Relaxed structures: Fd-3m MgAl2O4(111) on P-3m1 Ba5Nb4O15(0001)

2 cells of MgAl2O4(111) on 2 of Ba5Nb4O15(0001), with [1-10] along [11-20]; the film is strained by +1.6% and +1.6% in the plane and −0.6% along its normal. The learned potential PET-MAD placed the film on the substrate, for up to three pairs of terminations. DFT then relaxed up to 6 Å on each side of the interface, with the rest of the substrate held and the rest of the film rigid, and the same atoms of each slab alone.

The interface (32 Al, 20 Ba, 16 Mg, 16 Nb and 124 O atoms), relaxed in r2SCAN+rVV10:
208
Lattice="5.789 0 0 0 10.0268 0 0 0 56" pbc="T T F"
Ba 0.001 3.347 7.587
Ba 2.896 8.36 7.587
O 1.411 0.825 7.843
O 4.366 0.81 7.846
O 2.9 3.378 7.847
O 1.471 5.823 7.846
O 4.306 5.839 7.843
O 0.005 8.391 7.847
Nb 0 0.001 8.661
Nb 2.894 5.015 8.661
Ba 2.894 1.672 9.903
Ba 5.788 6.685 9.903
O 5.787 1.716 10.156
O 1.411 4.155 10.157
O 4.381 4.158 10.155
O 2.893 6.729 10.156
O 1.487 9.171 10.155
O 4.305 9.168 10.157
Nb 0 3.344 11.201
Nb 2.895 8.357 11.201
Ba 0 0 12.433
O 2.894 0 12.433
O 1.447 2.507 12.433
O 4.342 2.507 12.433
O 0 5.013 12.433
Ba 2.894 5.013 12.433
O 1.447 7.52 12.433
O 4.342 7.52 12.433
Nb 2.894 1.671 13.671
Nb 0 6.685 13.671
O 1.469 0.848 14.695
O 4.32 0.848 14.695
O 2.894 3.317 14.695
O 1.426 5.861 14.695
O 4.363 5.861 14.695
O 0 8.331 14.695
Ba 0 3.342 14.889
Ba 2.894 8.356 14.889
Nb 0 0 16.166
Nb 2.894 5.013 16.166
O 0 1.647 16.994
O 1.468 4.19 16.994
O 4.321 4.19 16.994
O 2.894 6.66 16.994
O 1.426 9.204 16.994
O 4.363 9.204 16.994
Ba 2.894 1.671 17.471
Ba 0 6.685 17.471
Ba 0 3.342 19.147
Ba 2.894 8.356 19.147
O 1.426 0.823 19.625
O 4.363 0.823 19.625
O 2.894 3.367 19.625
O 1.468 5.837 19.625
O 4.321 5.837 19.625
O 0 8.38 19.625
Nb 0 0 20.452
Nb 2.894 5.013 20.452
Ba 2.894 1.671 21.729
Ba 0 6.685 21.729
O 0 1.696 21.924
O 1.426 4.165 21.924
O 4.363 4.165 21.924
O 2.894 6.709 21.924
O 1.469 9.179 21.924
O 4.32 9.179 21.924
Nb 0 3.342 22.948
Nb 2.894 8.356 22.948
Ba 0 0 24.186
O 2.894 0 24.186
O 1.447 2.507 24.186
O 4.342 2.507 24.186
O 0 5.013 24.186
Ba 2.894 5.013 24.186
O 1.447 7.52 24.186
O 4.342 7.52 24.186
Nb 2.884 1.663 25.446
Nb 0.017 6.692 25.407
O 4.289 0.75 26.412
O 2.982 3.327 26.447
O 4.375 5.83 26.428
O 1.463 5.94 26.434
O 5.763 8.329 26.443
O 1.462 0.849 26.465
Ba 2.822 8.393 26.648
Ba 0.027 3.288 26.682
Nb 3.041 5.053 27.856
Nb 5.624 9.962 27.945
O 5.587 1.572 28.649
O 1.565 4.264 28.562
O 3.037 6.725 28.823
O 4.325 4.272 28.884
O 4.262 9.012 28.86
O 1.262 9.223 28.887
Ba 0.363 6.418 29.251
Ba 2.61 1.829 29.472
Al 3.728 7.851 30.252
Mg 0.956 9.426 30.94
Mg 4.021 4.391 30.961
O 3.975 6.295 31.288
O 5.177 8.413 31.297
O 2.567 8.482 31.398
O 3.959 1.023 31.53
O 1.138 1.151 31.528
O 2.486 3.471 31.518
O 1.071 6.083 31.541
O 5.537 3.521 31.557
Al 5.45 1.91 32.425
Al 1.1 4.324 32.448
Al 2.47 6.883 32.547
Al 5.403 6.882 32.546
Al 3.95 9.469 32.541
Al 2.523 1.899 32.581
O 3.942 7.735 33.429
O 1.104 2.716 33.522
O 5.262 0.26 33.59
O 2.372 5.342 33.603
O 5.563 5.358 33.622
O 1.051 7.579 33.592
O 2.703 0.277 33.65
O 3.995 2.486 33.651
Mg 3.98 4.349 34.225
Mg 1.08 9.43 34.254
Al 3.998 1.042 34.84
Al 1.072 6.04 34.841
Mg 1.086 2.707 35.444
Mg 3.978 7.723 35.417
O 2.697 1.782 36.059
O 5.266 1.778 36.058
O 1.089 4.565 36.058
O 2.371 6.792 36.058
O 5.591 6.795 36.059
O 3.984 9.578 36.058
O 3.983 4.38 36.175
O 1.088 9.393 36.175
Al 2.535 0.201 37.15
Al 5.43 5.215 37.15
Al 5.43 0.201 37.151
Al 3.982 2.709 37.15
Al 2.535 5.215 37.151
Al 1.087 7.722 37.15
O 3.981 1.037 38.125
O 1.087 6.05 38.125
O 1.086 0.852 38.241
O 2.699 3.639 38.243
O 5.268 3.634 38.242
O 3.981 5.865 38.241
O 2.373 8.648 38.242
O 5.594 8.652 38.243
Mg 1.09 2.709 38.863
Mg 3.984 7.722 38.863
Al 3.983 4.38 39.463
Al 1.089 9.393 39.463
Mg 3.981 1.037 40.064
Mg 1.087 6.05 40.064
O 2.371 0.107 40.684
O 5.591 0.111 40.685
O 3.984 2.894 40.685
O 2.697 5.124 40.685
O 5.266 5.121 40.684
O 1.089 7.907 40.685
O 1.088 2.709 40.801
O 3.983 7.722 40.801
Al 1.087 1.038 41.777
Al 2.535 3.544 41.776
Al 5.43 3.544 41.777
Al 3.982 6.051 41.777
Al 2.535 8.557 41.777
Al 5.43 8.557 41.776
O 3.981 4.379 42.752
O 1.087 9.393 42.752
O 2.373 1.963 42.868
O 5.594 1.968 42.869
O 1.086 4.194 42.868
O 2.699 6.981 42.869
O 5.268 6.976 42.868
O 3.981 9.207 42.868
Mg 3.985 1.04 43.525
Mg 1.09 6.049 43.57
Al 1.088 2.693 44.102
Al 3.983 7.751 44.078
Mg 3.983 4.328 44.67
Mg 1.09 9.445 44.721
O 1.087 1.265 45.282
O 2.365 3.504 45.272
O 5.6 3.504 45.273
O 3.984 6.174 45.339
O 2.671 8.409 45.264
O 5.295 8.41 45.263
O 3.983 1 45.427
O 1.089 6.047 45.617
Al 1.088 4.235 46.357
Al 2.622 6.958 46.386
Al 5.347 6.959 46.386
Al 2.544 1.815 46.508
Al 5.421 1.815 46.509
Al 3.983 9.451 46.541
O 3.982 2.575 47.347
O 2.611 0.221 47.388
O 5.353 0.221 47.391
O 1.088 2.726 47.361
O 3.983 7.716 47.355
O 2.435 5.314 47.706
O 5.536 5.312 47.706
O 1.087 7.603 47.684
Mg 3.984 4.27 47.942
Mg 1.088 9.496 48.045
Al 1.091 6.064 48.434

The strained slab of Fd-3m MgAl2O4(111) alone (32 Al, 16 Mg and 64 O atoms), relaxed in r2SCAN+rVV10:
112
Lattice="5.789 0 0 0 10.0268 0 0 0 32" pbc="T T F"
Al 3.975 7.696 7.109
Mg 3.974 4.25 7.435
Mg 1.081 9.52 7.477
O 2.599 8.444 7.694
O 5.352 8.443 7.693
O 3.973 6.142 7.762
O 3.974 0.999 8.08
O 1.08 1.166 8.111
O 2.444 3.508 8.061
O 5.503 3.508 8.062
O 1.08 6.04 8.087
Al 1.08 4.305 8.924
Al 2.514 1.919 8.958
Al 5.434 1.918 8.958
Al 2.428 6.794 9.076
Al 5.522 6.795 9.076
Al 3.974 9.559 9.129
O 3.975 7.733 9.793
O 1.08 2.738 10.039
O 1.081 7.6 10.102
O 2.692 0.244 10.186
O 5.257 0.244 10.185
O 3.974 2.47 10.167
O 2.391 5.354 10.189
O 5.558 5.354 10.19
Mg 3.975 4.316 10.754
Mg 1.079 9.442 10.8
Al 3.974 1.057 11.377
Al 1.08 6.011 11.397
Mg 3.974 7.721 11.906
Mg 1.079 2.701 11.951
O 2.69 1.778 12.594
O 5.259 1.775 12.593
O 1.082 4.562 12.594
O 2.364 6.788 12.593
O 5.584 6.792 12.594
O 3.977 9.575 12.594
O 3.976 4.377 12.71
O 1.081 9.39 12.71
Al 2.528 0.198 13.685
Al 5.423 0.198 13.686
Al 3.975 2.705 13.686
Al 2.528 5.211 13.686
Al 5.423 5.212 13.685
Al 1.08 7.719 13.686
O 3.974 1.033 14.661
O 1.08 6.047 14.661
O 1.079 0.848 14.777
O 2.692 3.636 14.778
O 5.261 3.631 14.777
O 3.973 5.862 14.777
O 2.366 8.644 14.777
O 5.587 8.649 14.778
Mg 1.083 2.705 15.398
Mg 3.977 7.719 15.398
Al 3.976 4.376 15.999
Al 1.081 9.39 15.999
Mg 3.974 1.033 16.599
Mg 1.079 6.047 16.599
O 2.364 0.104 17.22
O 5.584 0.107 17.22
O 3.977 2.89 17.22
O 2.69 5.121 17.22
O 5.259 5.117 17.22
O 1.082 7.904 17.22
O 1.081 2.706 17.337
O 3.976 7.719 17.337
Al 1.08 1.034 18.312
Al 2.528 3.54 18.312
Al 5.423 3.54 18.312
Al 3.975 6.048 18.312
Al 2.528 8.554 18.312
Al 5.423 8.554 18.312
O 3.974 4.376 19.287
O 1.08 9.389 19.287
O 2.366 1.96 19.404
O 5.587 1.964 19.404
O 1.079 4.191 19.403
O 2.692 6.978 19.404
O 5.261 6.973 19.404
O 3.973 9.204 19.403
Mg 3.978 1.036 20.061
Mg 1.083 6.046 20.106
Al 1.081 2.69 20.637
Al 3.976 7.748 20.613
Mg 3.976 4.324 21.206
Mg 1.083 9.442 21.256
O 1.08 1.262 21.817
O 2.358 3.5 21.807
O 5.593 3.501 21.808
O 2.664 8.406 21.799
O 5.288 8.407 21.799
O 3.977 6.171 21.875
O 3.976 0.997 21.962
O 1.082 6.043 22.153
Al 1.081 4.231 22.892
Al 2.615 6.955 22.921
Al 5.34 6.956 22.921
Al 2.537 1.812 23.044
Al 5.414 1.812 23.045
Al 3.975 9.447 23.076
O 2.604 0.217 23.924
O 5.346 0.217 23.927
O 3.974 2.571 23.882
O 1.081 2.722 23.896
O 3.976 7.712 23.89
O 2.428 5.311 24.241
O 5.529 5.309 24.241
O 1.08 7.6 24.22
Mg 3.977 4.266 24.477
Mg 1.081 9.492 24.581
Al 1.084 6.061 24.969
